Relaxed structures from a DFT study of SiCl4 adsorbed on bare Ta(110)

They can include metastable forms and reference structures, such as a clean host or a free molecule. Learned potentials proposed many of the starting structures, and made any amorphous part.

A slab (Cl4SiTa64), relaxed in r2SCAN+rVV10 with the first 32 atoms held:
69
Lattice="11.4097 0 0 -3.8032 10.7572 0 0 0 28" pbc="T T F"
Ta 0.951 1.345 5
Ta 3.803 1.345 5
Ta 6.656 1.345 5
Ta 9.508 1.345 5
Ta 0 4.034 5
Ta 2.852 4.034 5
Ta 5.705 4.034 5
Ta 8.557 4.034 5
Ta -0.951 6.723 5
Ta 1.902 6.723 5
Ta 4.754 6.723 5
Ta 7.606 6.723 5
Ta -1.902 9.412 5
Ta 0.951 9.412 5
Ta 3.803 9.412 5
Ta 6.656 9.412 5
Ta 0 0 7.329
Ta 2.852 0 7.329
Ta 5.705 0 7.329
Ta 8.557 0 7.329
Ta -0.951 2.689 7.329
Ta 1.902 2.689 7.329
Ta 4.754 2.689 7.329
Ta 7.606 2.689 7.329
Ta -1.902 5.379 7.329
Ta 0.951 5.379 7.329
Ta 3.803 5.379 7.329
Ta 6.656 5.379 7.329
Ta -2.852 8.068 7.329
Ta 0 8.068 7.329
Ta 2.852 8.068 7.329
Ta 5.705 8.068 7.329
Ta 6.652 1.342 9.642
Ta 5.704 4.036 9.644
Ta 4.753 6.728 9.639
Ta 7.61 6.721 9.649
Ta -1.905 9.414 9.645
Ta 0.952 9.417 9.642
Ta 3.804 9.412 9.634
Ta 6.651 9.413 9.639
Ta 3.797 1.349 9.655
Ta 9.511 1.346 9.652
Ta 0.948 1.354 9.664
Ta 0.006 4.029 9.682
Ta 2.843 4.034 9.664
Ta 8.564 4.028 9.652
Ta -0.943 6.719 9.653
Ta 1.902 6.72 9.651
Ta 8.552 0.002 11.872
Ta 4.788 2.685 11.882
Ta 7.588 2.683 11.877
Ta 3.81 5.386 11.863
Ta 6.643 5.388 11.891
Ta 9.47 5.405 11.866
Ta -0.001 8.088 11.877
Ta 2.849 8.072 11.871
Ta 5.697 8.073 11.882
Ta 8.544 8.076 11.891
Ta -0.935 10.726 11.882
Ta 7.6 10.748 11.863
Ta 1.91 10.751 11.893
Ta 1.938 2.664 11.97
Ta 10.449 2.68 11.967
Ta 0.957 5.39 11.961
Cl 2.183 2.49 14.859
Cl 10.294 2.767 14.853
Cl 0.825 5.509 14.856
Si 0.617 3.599 15.55
Cl 0.604 3.605 17.566

A slab (Cl4SiTa64), relaxed in r2SCAN+rVV10 with the first 32 atoms held:
69
Lattice="11.4097 0 0 -3.8032 10.7572 0 0 0 28" pbc="T T F"
Ta 0.951 1.345 5
Ta 3.803 1.345 5
Ta 6.656 1.345 5
Ta 9.508 1.345 5
Ta 0 4.034 5
Ta 2.852 4.034 5
Ta 5.705 4.034 5
Ta 8.557 4.034 5
Ta -0.951 6.723 5
Ta 1.902 6.723 5
Ta 4.754 6.723 5
Ta 7.606 6.723 5
Ta -1.902 9.412 5
Ta 0.951 9.412 5
Ta 3.803 9.412 5
Ta 6.656 9.412 5
Ta 0 0 7.329
Ta 2.852 0 7.329
Ta 5.705 0 7.329
Ta 8.557 0 7.329
Ta -0.951 2.689 7.329
Ta 1.902 2.689 7.329
Ta 4.754 2.689 7.329
Ta 7.606 2.689 7.329
Ta -1.902 5.379 7.329
Ta 0.951 5.379 7.329
Ta 3.803 5.379 7.329
Ta 6.656 5.379 7.329
Ta -2.852 8.068 7.329
Ta 0 8.068 7.329
Ta 2.852 8.068 7.329
Ta 5.705 8.068 7.329
Ta 0.956 1.345 9.639
Ta 3.802 1.346 9.634
Ta 6.655 1.341 9.642
Ta 9.511 1.344 9.645
Ta -0.004 4.037 9.649
Ta 2.854 4.03 9.639
Ta 1.903 6.721 9.645
Ta 0.954 9.415 9.642
Ta 5.705 4.038 9.652
Ta 8.549 4.039 9.653
Ta -0.958 6.729 9.653
Ta 4.763 6.724 9.664
Ta 7.6 6.728 9.682
Ta -1.905 9.412 9.652
Ta 3.81 9.408 9.656
Ta 6.658 9.404 9.664
Ta 0.005 0.01 11.863
Ta 5.696 0.006 11.893
Ta 8.541 0.031 11.882
Ta -0.939 2.682 11.891
Ta 1.909 2.684 11.882
Ta 4.757 2.686 11.872
Ta 7.606 2.67 11.877
Ta -1.865 5.353 11.867
Ta 0.963 5.37 11.891
Ta 3.797 5.371 11.863
Ta 0.019 8.075 11.877
Ta 2.818 8.073 11.882
Ta -0.946 10.756 11.872
Ta 6.65 5.368 11.965
Ta -2.843 8.077 11.962
Ta 5.669 8.094 11.971
Cl 6.78 5.256 14.858
Cl -2.69 8 14.86
Cl 5.422 8.276 14.853
Si 6.987 7.168 15.551
Cl 6.989 7.165 17.566

A slab (Cl4SiTa64), relaxed in r2SCAN+rVV10 with the first 32 atoms held:
69
Lattice="11.4097 0 0 -3.8032 10.7572 0 0 0 28" pbc="T T F"
Ta 0.951 1.345 5
Ta 3.803 1.345 5
Ta 6.656 1.345 5
Ta 9.508 1.345 5
Ta 0 4.034 5
Ta 2.852 4.034 5
Ta 5.705 4.034 5
Ta 8.557 4.034 5
Ta -0.951 6.723 5
Ta 1.902 6.723 5
Ta 4.754 6.723 5
Ta 7.606 6.723 5
Ta -1.902 9.412 5
Ta 0.951 9.412 5
Ta 3.803 9.412 5
Ta 6.656 9.412 5
Ta 0 0 7.329
Ta 2.852 0 7.329
Ta 5.705 0 7.329
Ta 8.557 0 7.329
Ta -0.951 2.689 7.329
Ta 1.902 2.689 7.329
Ta 4.754 2.689 7.329
Ta 7.606 2.689 7.329
Ta -1.902 5.379 7.329
Ta 0.951 5.379 7.329
Ta 3.803 5.379 7.329
Ta 6.656 5.379 7.329
Ta -2.852 8.068 7.329
Ta 0 8.068 7.329
Ta 2.852 8.068 7.329
Ta 5.705 8.068 7.329
Ta 0.95 1.341 9.642
Ta 3.806 1.344 9.645
Ta 6.66 1.345 9.639
Ta 9.507 1.345 9.634
Ta 5.701 4.037 9.649
Ta 8.558 4.029 9.639
Ta 7.608 6.721 9.645
Ta 6.659 9.415 9.642
Ta 0 4.037 9.651
Ta 2.844 4.039 9.653
Ta -0.942 6.724 9.664
Ta 1.895 6.728 9.682
Ta 4.747 6.73 9.652
Ta -1.895 9.408 9.656
Ta 0.953 9.404 9.664
Ta 3.8 9.412 9.652
Ta 2.836 0.032 11.882
Ta 5.709 0.01 11.863
Ta 11.401 0.006 11.893
Ta -0.948 2.685 11.871
Ta 1.901 2.67 11.877
Ta 4.766 2.682 11.891
Ta 7.614 2.684 11.882
Ta 3.84 5.353 11.867
Ta 6.667 5.37 11.891
Ta 9.5 5.371 11.863
Ta 5.722 8.075 11.877
Ta 8.521 8.073 11.882
Ta 4.758 10.756 11.872
Ta 0.944 5.367 11.965
Ta -0.038 8.094 11.97
Ta 2.859 8.078 11.964
Cl 1.064 5.254 14.852
Cl 3.003 7.999 14.855
Cl -0.296 8.272 14.851
Si 1.27 7.165 15.547
Cl 1.274 7.161 17.562

A slab (Cl4SiTa64), relaxed in r2SCAN+rVV10 with the first 32 atoms held:
69
Lattice="11.4097 0 0 -3.8032 10.7572 0 0 0 28" pbc="T T F"
Ta 0.951 1.345 5
Ta 3.803 1.345 5
Ta 6.656 1.345 5
Ta 9.508 1.345 5
Ta 0 4.034 5
Ta 2.852 4.034 5
Ta 5.705 4.034 5
Ta 8.557 4.034 5
Ta -0.951 6.723 5
Ta 1.902 6.723 5
Ta 4.754 6.723 5
Ta 7.606 6.723 5
Ta -1.902 9.412 5
Ta 0.951 9.412 5
Ta 3.803 9.412 5
Ta 6.656 9.412 5
Ta 0 0 7.329
Ta 2.852 0 7.329
Ta 5.705 0 7.329
Ta 8.557 0 7.329
Ta -0.951 2.689 7.329
Ta 1.902 2.689 7.329
Ta 4.754 2.689 7.329
Ta 7.606 2.689 7.329
Ta -1.902 5.379 7.329
Ta 0.951 5.379 7.329
Ta 3.803 5.379 7.329
Ta 6.656 5.379 7.329
Ta -2.852 8.068 7.329
Ta 0 8.068 7.329
Ta 2.852 8.068 7.329
Ta 5.705 8.068 7.329
Ta 0.95 1.345 9.634
Ta 3.802 1.341 9.642
Ta 6.658 1.344 9.645
Ta 9.512 1.345 9.639
Ta 0.001 4.029 9.639
Ta 8.553 4.037 9.649
Ta -0.949 6.721 9.645
Ta -1.899 9.415 9.643
Ta 2.852 4.037 9.652
Ta 5.697 4.039 9.653
Ta 1.911 6.724 9.664
Ta 4.747 6.728 9.682
Ta 7.599 6.729 9.653
Ta 0.957 9.408 9.656
Ta 3.806 9.404 9.664
Ta 6.652 9.411 9.652
Ta 2.843 0.006 11.893
Ta 5.688 0.031 11.882
Ta 8.562 0.009 11.863
Ta -0.944 2.684 11.882
Ta 1.905 2.685 11.872
Ta 4.754 2.67 11.877
Ta 7.619 2.681 11.891
Ta -1.89 5.37 11.891
Ta 0.943 5.37 11.863
Ta 6.692 5.353 11.867
Ta -2.835 8.074 11.877
Ta -0.035 8.073 11.882
Ta -3.799 10.756 11.871
Ta 3.797 5.368 11.964
Ta 2.816 8.094 11.97
Ta 5.713 8.077 11.964
Cl 3.924 5.251 14.856
Cl 5.861 7.997 14.86
Cl 2.562 8.267 14.855
Si 4.129 7.162 15.55
Cl 4.133 7.155 17.565

A slab (Cl4SiTa64), relaxed in r2SCAN+rVV10 with the first 32 atoms held:
69
Lattice="11.4097 0 0 -3.8032 10.7572 0 0 0 28" pbc="T T F"
Ta 0.951 1.345 5
Ta 3.803 1.345 5
Ta 6.656 1.345 5
Ta 9.508 1.345 5
Ta 0 4.034 5
Ta 2.852 4.034 5
Ta 5.705 4.034 5
Ta 8.557 4.034 5
Ta -0.951 6.723 5
Ta 1.902 6.723 5
Ta 4.754 6.723 5
Ta 7.606 6.723 5
Ta -1.902 9.412 5
Ta 0.951 9.412 5
Ta 3.803 9.412 5
Ta 6.656 9.412 5
Ta 0 0 7.329
Ta 2.852 0 7.329
Ta 5.705 0 7.329
Ta 8.557 0 7.329
Ta -0.951 2.689 7.329
Ta 1.902 2.689 7.329
Ta 4.754 2.689 7.329
Ta 7.606 2.689 7.329
Ta -1.902 5.379 7.329
Ta 0.951 5.379 7.329
Ta 3.803 5.379 7.329
Ta 6.656 5.379 7.329
Ta -2.852 8.068 7.329
Ta 0 8.068 7.329
Ta 2.852 8.068 7.329
Ta 5.705 8.068 7.329
Ta 0.953 1.349 9.632
Ta 3.815 1.34 9.637
Ta 6.662 1.334 9.638
Ta 9.509 1.344 9.625
Ta -0.013 4.011 9.599
Ta 5.729 4.011 9.628
Ta 8.565 4.028 9.632
Ta -1.918 9.436 9.616
Ta 3.822 9.429 9.603
Ta 6.651 9.424 9.63
Ta 2.861 4.038 9.701
Ta -0.958 6.734 9.699
Ta 1.903 6.72 9.676
Ta 4.752 6.712 9.701
Ta 7.601 6.722 9.668
Ta 0.939 9.405 9.652
Ta 2.798 0.015 11.833
Ta 0.847 5.23 11.823
Ta 5.668 0 11.886
Ta 11.361 0.041 11.883
Ta 4.885 2.613 11.898
Ta 7.676 2.649 11.893
Ta -0.932 2.666 11.894
Ta 6.732 5.248 11.876
Ta 2.919 8.22 11.854
Ta 8.499 8.199 11.882
Ta 4.763 10.754 11.891
Ta 1.914 2.645 11.976
Ta 9.454 5.353 11.969
Ta 0.03 8.089 12.01
Ta 5.738 8.105 11.961
Ta 3.726 5.432 12.058
Si 1.841 6.75 13.564
Cl 3.489 3.485 13.806
Cl 5.529 6.365 13.791
Cl -1.699 7.086 13.787
Cl 1.761 6.635 15.633

A slab (Cl4SiTa64), relaxed in r2SCAN+rVV10 with the first 32 atoms held:
69
Lattice="11.4097 0 0 -3.8032 10.7572 0 0 0 28" pbc="T T F"
Ta 0.951 1.345 5
Ta 3.803 1.345 5
Ta 6.656 1.345 5
Ta 9.508 1.345 5
Ta 0 4.034 5
Ta 2.852 4.034 5
Ta 5.705 4.034 5
Ta 8.557 4.034 5
Ta -0.951 6.723 5
Ta 1.902 6.723 5
Ta 4.754 6.723 5
Ta 7.606 6.723 5
Ta -1.902 9.412 5
Ta 0.951 9.412 5
Ta 3.803 9.412 5
Ta 6.656 9.412 5
Ta 0 0 7.329
Ta 2.852 0 7.329
Ta 5.705 0 7.329
Ta 8.557 0 7.329
Ta -0.951 2.689 7.329
Ta 1.902 2.689 7.329
Ta 4.754 2.689 7.329
Ta 7.606 2.689 7.329
Ta -1.902 5.379 7.329
Ta 0.951 5.379 7.329
Ta 3.803 5.379 7.329
Ta 6.656 5.379 7.329
Ta -2.852 8.068 7.329
Ta 0 8.068 7.329
Ta 2.852 8.068 7.329
Ta 5.705 8.068 7.329
Ta 0.947 1.348 9.599
Ta 3.818 1.33 9.64
Ta 6.661 1.351 9.63
Ta 9.494 1.359 9.617
Ta -0.003 4.04 9.614
Ta -0.954 6.715 9.63
Ta 4.762 6.713 9.645
Ta 7.602 6.725 9.642
Ta -1.9 9.407 9.637
Ta 2.85 4.007 9.664
Ta 5.719 4.028 9.655
Ta 8.556 4.041 9.657
Ta 1.916 6.717 9.652
Ta 0.957 9.402 9.693
Ta 3.798 9.411 9.675
Ta 6.66 9.438 9.662
Ta 10.432 2.72 11.83
Ta 0.888 5.393 11.832
Ta -0.954 10.742 11.829
Ta 5.776 0.045 11.947
Ta 0.077 0.123 11.942
Ta 8.534 0.088 11.896
Ta 1.822 2.578 11.95
Ta 4.815 2.61 11.91
Ta 7.583 2.689 11.904
Ta -1.904 5.399 11.901
Ta 6.618 5.43 11.948
Ta -2.78 8.021 11.86
Ta -0.025 7.997 11.948
Ta 3.758 5.269 11.965
Ta 2.945 7.965 11.998
Ta 5.761 8.159 11.955
Si 4.766 6.714 13.701
Cl 3.226 3.554 13.779
Cl 1.358 9.13 13.761
Cl 6.298 9.857 13.768
Cl 4.785 6.734 15.768

A slab (Cl4SiTa64), relaxed in rev-vdW-DF2 with the first 32 atoms held:
69
Lattice="11.4314 0 0 -3.8105 10.7776 0 0 0 28.0532" pbc="T T F"
Ta 0.953 1.348 5.01
Ta 3.81 1.348 5.01
Ta 6.669 1.348 5.01
Ta 9.526 1.348 5.01
Ta 0 4.042 5.01
Ta 2.857 4.042 5.01
Ta 5.716 4.042 5.01
Ta 8.573 4.042 5.01
Ta -0.953 6.736 5.01
Ta 1.906 6.736 5.01
Ta 4.763 6.736 5.01
Ta 7.621 6.736 5.01
Ta -1.906 9.43 5.01
Ta 0.953 9.43 5.01
Ta 3.81 9.43 5.01
Ta 6.669 9.43 5.01
Ta 0 0 7.343
Ta 2.857 0 7.343
Ta 5.716 0 7.343
Ta 8.573 0 7.343
Ta -0.953 2.694 7.343
Ta 1.906 2.694 7.343
Ta 4.763 2.694 7.343
Ta 7.621 2.694 7.343
Ta -1.906 5.389 7.343
Ta 0.953 5.389 7.343
Ta 3.81 5.389 7.343
Ta 6.669 5.389 7.343
Ta -2.857 8.083 7.343
Ta 0 8.083 7.343
Ta 2.857 8.083 7.343
Ta 5.716 8.083 7.343
Ta 0.953 1.348 9.665
Ta 3.809 1.347 9.661
Ta 6.668 1.346 9.665
Ta 9.525 1.35 9.666
Ta -0.003 4.043 9.668
Ta 2.858 4.041 9.665
Ta 5.72 4.047 9.676
Ta 8.569 4.044 9.672
Ta -0.954 6.737 9.668
Ta 1.908 6.735 9.667
Ta 4.768 6.735 9.676
Ta 7.617 6.732 9.682
Ta -1.906 9.43 9.665
Ta 0.954 9.431 9.665
Ta 3.813 9.428 9.669
Ta 6.668 9.428 9.67
Ta 0.002 0.005 11.898
Ta 2.859 0 11.896
Ta 5.712 -0.001 11.907
Ta 8.569 0.012 11.9
Ta -0.945 2.69 11.908
Ta 1.906 2.691 11.903
Ta 4.766 2.692 11.889
Ta 7.624 2.68 11.899
Ta -1.886 5.38 11.894
Ta 0.955 5.387 11.906
Ta 3.798 5.387 11.891
Ta 0.008 8.086 11.9
Ta 2.84 8.089 11.904
Ta 5.702 8.103 11.911
Ta 8.573 8.081 11.897
Ta 6.672 5.385 11.972
Cl 6.592 5.174 14.915
Cl 5.47 8.278 15.364
Cl -2.681 7.69 15.468
Si 6.911 6.953 15.933
Cl 6.782 6.577 17.925

A slab (Cl4SiTa64), relaxed in vdW-DF2 with the first 32 atoms held:
69
Lattice="11.7143 0 0 -3.9048 11.0444 0 0 0 28.7476" pbc="T T F"
Ta 0.976 1.381 5.134
Ta 3.905 1.381 5.134
Ta 6.834 1.381 5.134
Ta 9.762 1.381 5.134
Ta 0 4.142 5.134
Ta 2.928 4.142 5.134
Ta 5.857 4.142 5.134
Ta 8.786 4.142 5.134
Ta -0.976 6.902 5.134
Ta 1.953 6.902 5.134
Ta 4.881 6.902 5.134
Ta 7.809 6.902 5.134
Ta -1.953 9.663 5.134
Ta 0.976 9.663 5.134
Ta 3.905 9.663 5.134
Ta 6.834 9.663 5.134
Ta 0 0 7.525
Ta 2.928 0 7.525
Ta 5.857 0 7.525
Ta 8.786 0 7.525
Ta -0.976 2.761 7.525
Ta 1.953 2.761 7.525
Ta 4.881 2.761 7.525
Ta 7.809 2.761 7.525
Ta -1.953 5.523 7.525
Ta 0.976 5.523 7.525
Ta 3.905 5.523 7.525
Ta 6.834 5.523 7.525
Ta -2.928 8.283 7.525
Ta 0 8.283 7.525
Ta 2.928 8.283 7.525
Ta 5.857 8.283 7.525
Ta 0.977 1.381 9.906
Ta 3.905 1.381 9.906
Ta 6.833 1.38 9.906
Ta 9.762 1.381 9.906
Ta 0 4.142 9.907
Ta 2.928 4.141 9.906
Ta 5.857 4.142 9.907
Ta 8.786 4.141 9.907
Ta -0.976 6.903 9.907
Ta 1.952 6.902 9.906
Ta 4.881 6.903 9.907
Ta 7.81 6.903 9.909
Ta -1.952 9.664 9.907
Ta 0.977 9.664 9.906
Ta 3.905 9.664 9.907
Ta 6.833 9.664 9.908
Ta 0 0.003 12.19
Ta 2.93 0 12.191
Ta 5.857 0 12.195
Ta 8.784 0.004 12.193
Ta -0.975 2.761 12.195
Ta 1.953 2.761 12.193
Ta 4.882 2.76 12.192
Ta 7.811 2.757 12.192
Ta -1.946 5.518 12.189
Ta 0.977 5.521 12.195
Ta 3.903 5.521 12.19
Ta 6.834 5.52 12.191
Ta -2.926 8.284 12.191
Ta 0.005 8.284 12.192
Ta 2.924 8.284 12.193
Ta 5.852 8.287 12.189
Cl 7.078 5.416 16.189
Cl -2.734 8.191 16.173
Cl 5.629 8.449 16.197
Si 7.235 7.352 16.88
Cl 7.251 7.351 18.935

A slab (Cl4SiTa64), relaxed in rev-vdW-DF2 with the first 32 atoms held:
69
Lattice="11.4314 0 0 -3.8105 10.7776 0 0 0 28.0532" pbc="T T F"
Ta 0.953 1.348 5.01
Ta 3.81 1.348 5.01
Ta 6.669 1.348 5.01
Ta 9.526 1.348 5.01
Ta 0 4.042 5.01
Ta 2.857 4.042 5.01
Ta 5.716 4.042 5.01
Ta 8.573 4.042 5.01
Ta -0.953 6.736 5.01
Ta 1.906 6.736 5.01
Ta 4.763 6.736 5.01
Ta 7.621 6.736 5.01
Ta -1.906 9.43 5.01
Ta 0.953 9.43 5.01
Ta 3.81 9.43 5.01
Ta 6.669 9.43 5.01
Ta 0 0 7.343
Ta 2.857 0 7.343
Ta 5.716 0 7.343
Ta 8.573 0 7.343
Ta -0.953 2.694 7.343
Ta 1.906 2.694 7.343
Ta 4.763 2.694 7.343
Ta 7.621 2.694 7.343
Ta -1.906 5.389 7.343
Ta 0.953 5.389 7.343
Ta 3.81 5.389 7.343
Ta 6.669 5.389 7.343
Ta -2.857 8.083 7.343
Ta 0 8.083 7.343
Ta 2.857 8.083 7.343
Ta 5.716 8.083 7.343
Ta 0.949 1.351 9.618
Ta 6.673 1.353 9.648
Ta 9.511 1.363 9.639
Ta -0.004 4.045 9.636
Ta -0.957 6.728 9.65
Ta 3.827 1.331 9.661
Ta 2.854 4.014 9.681
Ta 5.728 4.037 9.676
Ta 8.57 4.051 9.675
Ta 1.922 6.731 9.672
Ta 4.77 6.727 9.659
Ta 7.613 6.738 9.663
Ta -1.902 9.427 9.658
Ta 0.961 9.418 9.714
Ta 3.804 9.428 9.694
Ta 6.673 9.457 9.679
Ta 0.891 5.408 11.848
Ta 8.538 0.087 11.914
Ta 4.828 2.613 11.929
Ta 7.598 2.698 11.919
Ta 10.456 2.718 11.857
Ta -1.912 5.404 11.918
Ta -2.787 8.038 11.874
Ta -0.965 10.773 11.851
Ta 5.777 0.039 11.968
Ta 0.07 0.115 11.965
Ta 1.822 2.597 11.972
Ta 3.76 5.279 11.982
Ta 6.636 5.435 11.97
Ta -0.023 8.027 11.969
Ta 2.956 7.979 12.02
Ta 5.779 8.173 11.975
Si 4.787 6.716 13.733
Cl 3.269 3.538 13.813
Cl 1.404 9.117 13.801
Cl 6.26 9.9 13.803
Cl 4.792 6.737 15.817

A slab (Cl4SiTa64), relaxed in vdW-DF2 with the first 32 atoms held:
69
Lattice="11.7143 0 0 -3.9048 11.0444 0 0 0 28.7476" pbc="T T F"
Ta 0.976 1.381 5.134
Ta 3.905 1.381 5.134
Ta 6.834 1.381 5.134
Ta 9.762 1.381 5.134
Ta 0 4.142 5.134
Ta 2.928 4.142 5.134
Ta 5.857 4.142 5.134
Ta 8.786 4.142 5.134
Ta -0.976 6.902 5.134
Ta 1.953 6.902 5.134
Ta 4.881 6.902 5.134
Ta 7.809 6.902 5.134
Ta -1.953 9.663 5.134
Ta 0.976 9.663 5.134
Ta 3.905 9.663 5.134
Ta 6.834 9.663 5.134
Ta 0 0 7.525
Ta 2.928 0 7.525
Ta 5.857 0 7.525
Ta 8.786 0 7.525
Ta -0.976 2.761 7.525
Ta 1.953 2.761 7.525
Ta 4.881 2.761 7.525
Ta 7.809 2.761 7.525
Ta -1.953 5.523 7.525
Ta 0.976 5.523 7.525
Ta 3.905 5.523 7.525
Ta 6.834 5.523 7.525
Ta -2.928 8.283 7.525
Ta 0 8.283 7.525
Ta 2.928 8.283 7.525
Ta 5.857 8.283 7.525
Ta 0.973 1.384 9.858
Ta 3.925 1.364 9.898
Ta 6.838 1.385 9.889
Ta 9.746 1.397 9.874
Ta -0.006 4.143 9.868
Ta 2.92 4.109 9.922
Ta 5.868 4.136 9.915
Ta 8.78 4.153 9.911
Ta -0.978 6.896 9.889
Ta 1.974 6.894 9.908
Ta 4.888 6.893 9.908
Ta 7.801 6.907 9.899
Ta -1.95 9.659 9.889
Ta 3.902 9.66 9.936
Ta 6.84 9.695 9.921
Ta 0.987 9.649 9.958
Ta 10.714 2.794 12.14
Ta 0.907 5.538 12.12
Ta -0.994 11.031 12.119
Ta 8.743 0.101 12.194
Ta 4.964 2.661 12.211
Ta 7.782 2.771 12.206
Ta 9.748 5.542 12.206
Ta -2.842 8.236 12.152
Ta 5.93 0.037 12.262
Ta 0.081 0.135 12.263
Ta 1.852 2.652 12.272
Ta 3.847 5.4 12.283
Ta 6.808 5.574 12.253
Ta 3.058 8.146 12.3
Ta -0.019 8.217 12.263
Ta 5.928 8.378 12.281
Si 4.935 6.858 14.043
Cl 3.364 3.562 14.189
Cl 1.477 9.317 14.169
Cl 6.413 10.184 14.179
Cl 4.933 6.869 16.16
